Relaxed surfaces of AgSi2GaAs2P2 (P-4)

Miller indices refer to the conventional cell with roughly a = 5.6 Å, c = 10.8 Å. A slab's termination, or an adsorbate's site, needn't be the most stable one. Unless it was free, the lattice is the bulk crystal's, which may come from another functional.

A (102) slab (6 Ag, 12 As, 6 Ga, 12 P and 12 Si atoms), relaxed in r2SCAN with the first 16 atoms held:
48
Lattice="5.5551 0 0 0 15.5082 0 0 0 24.4052" pbc="T T F"
Ag 2.778 1.528 11.076
As 1.301 3.586 11.196
Ga 2.778 5.559 11.234
As 1.39 7.595 11.209
Si 2.778 13.313 11.234
Si 2.778 9.495 11.295
P 1.543 11.389 11.311
P 1.345 15.096 11.294
P 4.21 13.326 13.017
As 4.254 1.594 13.136
Si 0 15.141 13.111
Si 0 3.569 13.172
P 4.012 9.462 13.188
Ga 0 11.323 13.172
As 4.165 5.48 13.269
Ag 0 7.6 13.33
As 1.59 11.612 6.648
As 0.917 7.784 7.066
P 1.341 3.347 7.466
P 1.418 15.26 7.482
Ag 2.215 5.654 7.566
Ga 2.351 9.583 7.771
Si 2.344 13.277 7.962
Si 2.379 1.619 8.35
Ag 0.437 11.559 9.064
P 4.367 1.728 9.221
Si 0.024 3.673 9.213
As 4.202 5.598 9.183
Si 0.048 7.537 9.196
Ga 5.5 15.165 9.344
As 4.242 9.533 9.401
P 4.06 13.255 9.389
P 1.61 7.448 15.139
Si 2.724 9.398 15.07
P 1.409 11.3 15.093
As 1.334 15.027 15.061
Ga 2.811 1.634 15.207
As 1.341 3.615 15.169
Si 2.839 5.496 15.246
Ag 3.213 13.099 15.337
Ga 5.171 7.418 16.307
Si 5.178 11.324 16.432
Si 5.02 14.974 16.544
Ag 4.921 3.381 16.813
P 4.056 9.46 16.89
P 3.964 5.636 17.127
As 3.775 1.166 17.399
As 4.428 13.058 17.717

A (102) slab (12 Ag, 24 As, 12 Ga, 24 P and 24 Si atoms), relaxed in r2SCAN with the first 42 atoms held:
96
Lattice="5.5551 0 0 0 31.0163 0 0 0 26.0271" pbc="T T F"
Ag 2.778 1.528 11.076
Ag 2.778 17.036 11.076
As 1.301 3.586 11.196
Ga 2.778 5.559 11.234
As 1.39 7.595 11.209
Si 2.778 13.313 11.234
As 1.301 19.094 11.196
Ga 2.778 21.067 11.234
As 1.39 23.104 11.209
Si 2.778 28.821 11.234
Si 2.778 9.495 11.295
P 1.543 11.389 11.311
P 1.345 15.096 11.294
Si 2.778 25.004 11.295
P 1.543 26.897 11.311
P 1.345 30.604 11.294
P 4.21 13.326 13.017
P 4.21 28.835 13.017
As 4.254 1.594 13.136
Si 0 15.141 13.111
As 4.254 17.102 13.136
Si 0 30.649 13.111
Si 0 3.569 13.172
P 4.012 9.462 13.188
Ga 0 11.323 13.172
Si 0 19.077 13.172
P 4.012 24.97 13.188
Ga 0 26.831 13.172
As 4.165 5.48 13.269
Ag 0 7.6 13.33
As 4.165 20.989 13.269
Ag 0 23.108 13.33
Ag 2.778 13.057 14.951
Ag 2.778 28.565 14.951
Ga 2.778 1.579 15.109
As 1.39 3.616 15.085
Si 2.778 9.333 15.109
As 1.301 15.115 15.072
Ga 2.778 17.087 15.109
As 1.39 19.124 15.085
Si 2.778 24.842 15.109
As 1.301 30.623 15.072
As 1.572 11.632 6.642
As 1.565 27.075 6.658
As 0.951 7.779 7.081
As 1.306 23 7.326
P 1.352 3.331 7.467
P 1.417 15.288 7.477
P 1.415 30.746 7.48
Ag 2.224 5.637 7.565
P 1.581 19.044 7.645
Ga 2.35 9.622 7.772
Ga 2.338 25.093 7.843
Si 2.35 13.307 7.938
Si 2.329 28.757 7.962
Si 2.381 1.598 8.352
Si 2.376 17.154 8.373
Ag 0.438 11.571 9.066
As 4.064 21.085 9.076
Ag 0.439 27.065 9.076
P 4.37 1.716 9.22
Si 0.028 3.664 9.21
As 4.207 5.591 9.185
Si 0.047 7.55 9.2
P 4.386 17.243 9.204
Si 0.023 19.208 9.197
Si 0.011 22.974 9.23
Ga 5.501 15.167 9.34
Ga 5.494 30.658 9.339
As 4.244 9.542 9.4
P 4.052 13.264 9.372
As 4.287 25.043 9.402
P 4.05 28.751 9.379
P 1.336 11.107 15.084
P 1.628 22.921 15.134
P 1.351 26.647 15.111
Si 2.857 5.489 15.243
P 1.606 7.398 15.169
Si 2.857 20.995 15.236
Ga 5.202 22.907 16.31
Ga 5.201 7.333 16.428
Si 4.993 14.906 16.542
Si 5.183 26.742 16.479
Si 4.99 30.543 16.537
Ag 5.011 3.291 16.743
Ag 4.998 18.855 16.768
P 4.159 9.401 16.923
Si 0.162 11.079 17.004
P 4.056 24.9 16.961
P 3.995 5.502 17.125
P 4.043 21.087 17.088
As 3.791 16.692 17.315
As 3.711 1.184 17.366
As 4.261 12.925 17.352
As 4.217 28.556 17.424
Ag 2.171 10.303 18.131

A (110) slab (6 Ag, 12 As, 6 Ga, 12 P and 12 Si atoms), relaxed in r2SCAN with the first 16 atoms held:
48
Lattice="7.8561 0 0 0 10.8198 0 0 0 24.4378" pbc="T T F"
P 5.814 4.123 11.128
As 1.903 9.417 11.205
Si 0 0 11.268
Ga 3.928 0 11.268
Ga 0 5.41 11.268
Si 3.928 5.41 11.268
As 5.953 9.417 11.331
P 2.042 4.123 11.408
As 0.063 1.403 13.171
Si 1.964 2.79 13.232
Ag 5.892 2.925 13.232
P 4.068 6.697 13.154
Ag 1.964 7.894 13.232
Si 5.892 8.03 13.232
As 3.865 1.403 13.293
P 7.716 6.697 13.31
As 5.875 9.488 6.546
P 1.901 4.261 6.752
As 2.109 9.204 7.241
P 6.021 3.984 7.399
Ga 7.764 10.353 7.773
Ga 3.812 5.021 7.873
Si 4.188 10.258 7.897
Si 0.198 4.972 7.953
Ag 5.831 8.329 8.954
Ag 1.905 3.167 9.065
As 3.914 1.395 9.209
Si 5.869 2.752 9.293
P 0.018 6.773 9.284
Si 1.939 8 9.286
As 7.827 1.396 9.359
P 3.847 6.762 9.445
P 1.883 4.147 15
As 5.833 9.437 15.134
Si 3.928 0.028 15.237
Si 0.003 5.426 15.199
Ga 3.896 5.452 15.228
Ga 7.828 0.065 15.269
As 1.997 9.476 15.321
P 5.951 4.17 15.354
Si 6.001 2.366 16.594
Si 2.051 7.571 16.606
Ag 1.985 2.483 16.741
Ag 5.871 7.588 16.876
P 0.188 6.534 17.095
As 4.12 1.181 17.265
P 3.765 6.498 17.315
As 7.75 1.2 17.439

A (001) slab (2 Ag, 4 As, 2 Ga, 4 P and 4 Si atoms), relaxed in r2SCAN with the first 6 atoms held:
16
Lattice="5.5551 0 0 0 5.5551 0 0 0 23.8329" pbc="T T F"
P 1.543 1.345 11.107
P 4.012 4.21 11.107
Ag 0 2.778 12.304
Si 2.778 0 12.44
As 4.165 1.301 13.827
As 1.39 4.254 13.827
Ag 2.254 0.41 7.46
Si 0.509 2.162 7.49
P 4.19 1.515 8.484
P 1.323 3.963 8.521
Si 2.805 2.783 9.829
Ga 0.005 5.512 9.842
Si 0.002 0.003 15.244
Ga 2.778 2.778 15.304
As 0.848 1.838 16.636
As 4.705 3.724 16.637

A (103) slab (8 Ag, 16 As, 8 Ga, 16 P and 16 Si atoms), relaxed in r2SCAN with the first 22 atoms held:
64
Lattice="5.5551 0 0 0 19.8695 0 0 0 26.3573" pbc="T T F"
P 1.345 2.353 11.317
As 4.165 12.407 11.378
Ag 2.778 4.299 11.481
Ag 0 14.474 11.851
As 1.301 6.294 12.001
P 4.012 16.327 12.075
Ga 2.778 8.221 12.422
Ga 0 18.156 12.422
P 4.21 0.282 12.662
As 1.39 10.224 12.795
Si 0 2.043 13.107
Si 2.778 12.07 13.25
As 4.254 3.962 13.515
P 1.543 13.924 13.636
Si 0 5.892 13.935
Si 2.778 15.827 13.935
P 1.345 17.563 14.342
As 4.165 7.747 14.403
Ag 2.778 19.509 14.506
Ag 0 9.815 14.876
As 1.301 1.635 15.026
P 4.012 11.668 15.1
P 1.386 3.223 7.638
As 4.793 12.889 7.79
Si 1.981 1.072 7.856
P 1.276 6.758 8.253
As 4.295 16.979 8.276
Ag 0.252 19.214 8.587
Ag 2.271 8.947 8.705
Si 2.349 4.904 8.818
As 0.937 11.261 8.788
Si 5.34 14.965 8.787
P 3.913 0.963 9.036
Ga 5.431 2.757 9.428
Ga 2.847 12.701 9.367
P 4.344 4.862 9.693
As 1.744 14.847 9.866
Si 0.002 6.758 10.065
Si 2.934 16.84 10.186
As 4.187 8.694 10.393
P 1.531 18.568 10.583
Si 2.771 0.569 10.948
Si 0.01 10.592 10.899
Ga 5.515 13.55 15.412
Ga 2.794 3.528 15.483
P 4.222 15.513 15.713
As 1.348 5.501 15.905
Si 0.179 17.151 16.228
Si 2.803 7.386 16.361
As 4.478 19.121 16.484
P 1.57 9.297 16.619
Si 2.638 11.265 16.936
Si 0.05 1.261 16.966
P 1.245 13.044 17.377
As 3.811 2.743 17.607
Ag 4.988 5.144 17.596
Ag 3.022 14.765 17.732
Ga 5.116 9.118 17.774
Ga 2.509 18.901 17.828
As 1.368 16.807 18.207
P 3.887 7.211 18.26
Si 4.796 13.094 18.436
As 1.897 1.301 18.576
P 4.008 11.005 18.69

A (110) slab (12 Ag, 24 As, 12 Ga, 24 P and 24 Si atoms), relaxed in r2SCAN with the first 48 atoms held:
96
Lattice="7.8561 0 0 0 21.6396 0 0 0 26.3397" pbc="T T F"
As 0.063 1.403 11.145
P 4.068 6.697 11.128
As 0.063 12.223 11.145
P 4.068 17.517 11.128
Si 1.964 2.79 11.206
Ag 5.892 2.925 11.206
Ag 1.964 7.894 11.206
Si 5.892 8.03 11.206
Si 1.964 13.61 11.206
Ag 5.892 13.745 11.206
Ag 1.964 18.714 11.206
Si 5.892 18.85 11.206
As 3.865 1.403 11.267
P 7.716 6.697 11.284
As 3.865 12.223 11.267
P 7.716 17.517 11.284
P 1.886 4.123 13.03
P 1.886 14.943 13.03
As 5.831 9.417 13.107
As 5.831 20.237 13.107
Ga 0 0 13.17
Si 3.928 0 13.17
Si 0 5.41 13.17
Ga 3.928 5.41 13.17
As 2.025 9.417 13.233
Ga 0 10.82 13.17
Si 3.928 10.82 13.17
Si 0 16.23 13.17
Ga 3.928 16.23 13.17
As 2.025 20.237 13.233
P 5.97 4.123 13.31
P 5.97 14.943 13.31
As 3.991 1.403 15.073
Si 5.892 2.79 15.134
Ag 1.964 2.925 15.134
P 0.14 6.697 15.056
Ag 5.892 7.894 15.134
Si 1.964 8.03 15.134
As 3.991 12.223 15.073
Si 5.892 13.61 15.134
Ag 1.964 13.745 15.134
P 0.14 17.517 15.056
Ag 5.892 18.714 15.134
Si 1.964 18.85 15.134
As 7.793 1.403 15.195
P 3.788 6.697 15.212
As 7.793 12.223 15.195
P 3.788 17.517 15.212
P 0.156 6.528 7.142
As 4.091 1.091 7.164
As 7.587 1.07 7.276
P 3.723 6.572 7.371
Ag 5.901 7.596 7.59
Ag 1.91 2.397 7.651
Si 1.863 7.589 7.876
Si 5.78 2.336 8.004
P 5.883 14.803 8.746
As 1.878 20.075 8.938
As 1.684 9.57 9.017
Si 7.685 11.192 8.959
P 5.831 4.207 9.111
Ga 0.045 5.446 9.221
As 5.959 20.048 9.189
Si 3.91 5.425 9.252
As 5.966 9.474 9.302
P 2.162 14.767 9.299
Ga 3.861 21.448 9.31
Si 0.045 21.477 9.31
P 2.051 4.102 9.392
Ga 3.775 10.401 9.682
Ga 7.758 15.742 9.754
Si 4.238 15.683 9.871
Si 3.618 4.863 16.469
Ga 0.098 4.923 16.585
Ga 4.081 21.22 16.657
P 5.805 14.922 16.948
P 5.694 3.947 17.041
Ga 3.995 10.628 17.029
Si 7.811 10.657 17.03
As 1.89 20.294 17.037
Si 3.946 16.245 17.088
Ga 7.811 16.265 17.119
As 1.897 9.228 17.15
P 2.025 15.027 17.229
As 6.172 20.39 17.323
Si 0.171 0.373 17.381
As 5.978 9.256 17.402
P 1.973 3.983 17.593
Si 2.076 13.156 18.336
Si 5.993 18.408 18.464
Ag 5.946 13.217 18.689
Ag 1.956 18.416 18.75
P 4.133 17.392 18.969
As 0.269 11.89 19.064
As 3.765 11.911 19.176
P 7.7 17.348 19.197

A (110) slab (12 Ag, 24 As, 12 Ga, 24 P and 24 Si atoms), relaxed in r2SCAN with the first 48 atoms held:
96
Lattice="7.8561 0 0 0 21.6396 0 0 0 26.3397" pbc="T T F"
As 0.063 1.403 11.145
P 4.068 6.697 11.128
As 0.063 12.223 11.145
P 4.068 17.517 11.128
Si 1.964 2.79 11.206
Ag 5.892 2.925 11.206
Ag 1.964 7.894 11.206
Si 5.892 8.03 11.206
Si 1.964 13.61 11.206
Ag 5.892 13.745 11.206
Ag 1.964 18.714 11.206
Si 5.892 18.85 11.206
As 3.865 1.403 11.267
P 7.716 6.697 11.284
As 3.865 12.223 11.267
P 7.716 17.517 11.284
P 1.886 4.123 13.03
P 1.886 14.943 13.03
As 5.831 9.417 13.107
As 5.831 20.237 13.107
Ga 0 0 13.17
Si 3.928 0 13.17
Si 0 5.41 13.17
Ga 3.928 5.41 13.17
As 2.025 9.417 13.233
Ga 0 10.82 13.17
Si 3.928 10.82 13.17
Si 0 16.23 13.17
Ga 3.928 16.23 13.17
As 2.025 20.237 13.233
P 5.97 4.123 13.31
P 5.97 14.943 13.31
As 3.991 1.403 15.073
Si 5.892 2.79 15.134
Ag 1.964 2.925 15.134
P 0.14 6.697 15.056
Ag 5.892 7.894 15.134
Si 1.964 8.03 15.134
As 3.991 12.223 15.073
Si 5.892 13.61 15.134
Ag 1.964 13.745 15.134
P 0.14 17.517 15.056
Ag 5.892 18.714 15.134
Si 1.964 18.85 15.134
As 7.793 1.403 15.195
P 3.788 6.697 15.212
As 7.793 12.223 15.195
P 3.788 17.517 15.212
P 0.168 6.527 7.148
As 7.527 1.018 7.236
As 3.986 1.187 7.201
P 3.732 6.573 7.365
Ag 5.911 7.598 7.581
Ag 1.745 2.451 7.665
Si 1.875 7.595 7.878
Si 5.763 2.337 7.99
P 5.882 14.805 8.745
As 1.855 20.065 8.948
As 1.688 9.574 9.019
Si 7.687 11.201 8.954
P 5.853 4.204 9.106
Ga 0.063 5.447 9.224
Si 3.936 5.43 9.248
As 5.94 20.055 9.187
As 5.974 9.473 9.297
P 2.161 14.769 9.3
Si 0.028 21.481 9.297
Ga 3.831 21.456 9.297
P 2.074 4.112 9.4
Ga 3.784 10.403 9.678
Ga 7.757 15.742 9.755
Si 4.237 15.685 9.87
Si 3.619 4.865 16.469
Ga 0.099 4.922 16.584
Ga 4.072 21.223 16.661
P 5.782 14.932 16.94
P 5.695 3.949 17.04
Ga 4.025 10.636 17.042
Si 7.828 10.661 17.042
As 1.882 20.293 17.042
Si 3.92 16.25 17.091
Ga 7.794 16.267 17.116
As 1.916 9.235 17.153
P 2.003 15.023 17.234
As 6.168 20.394 17.32
Si 0.169 0.381 17.386
As 6.001 9.246 17.392
P 1.974 3.985 17.595
Si 2.093 13.157 18.349
Si 5.981 18.415 18.462
Ag 6.111 13.271 18.675
Ag 1.945 18.418 18.758
P 4.124 17.392 18.975
As 0.329 11.838 19.103
As 3.87 12.007 19.139
P 7.688 17.347 19.192
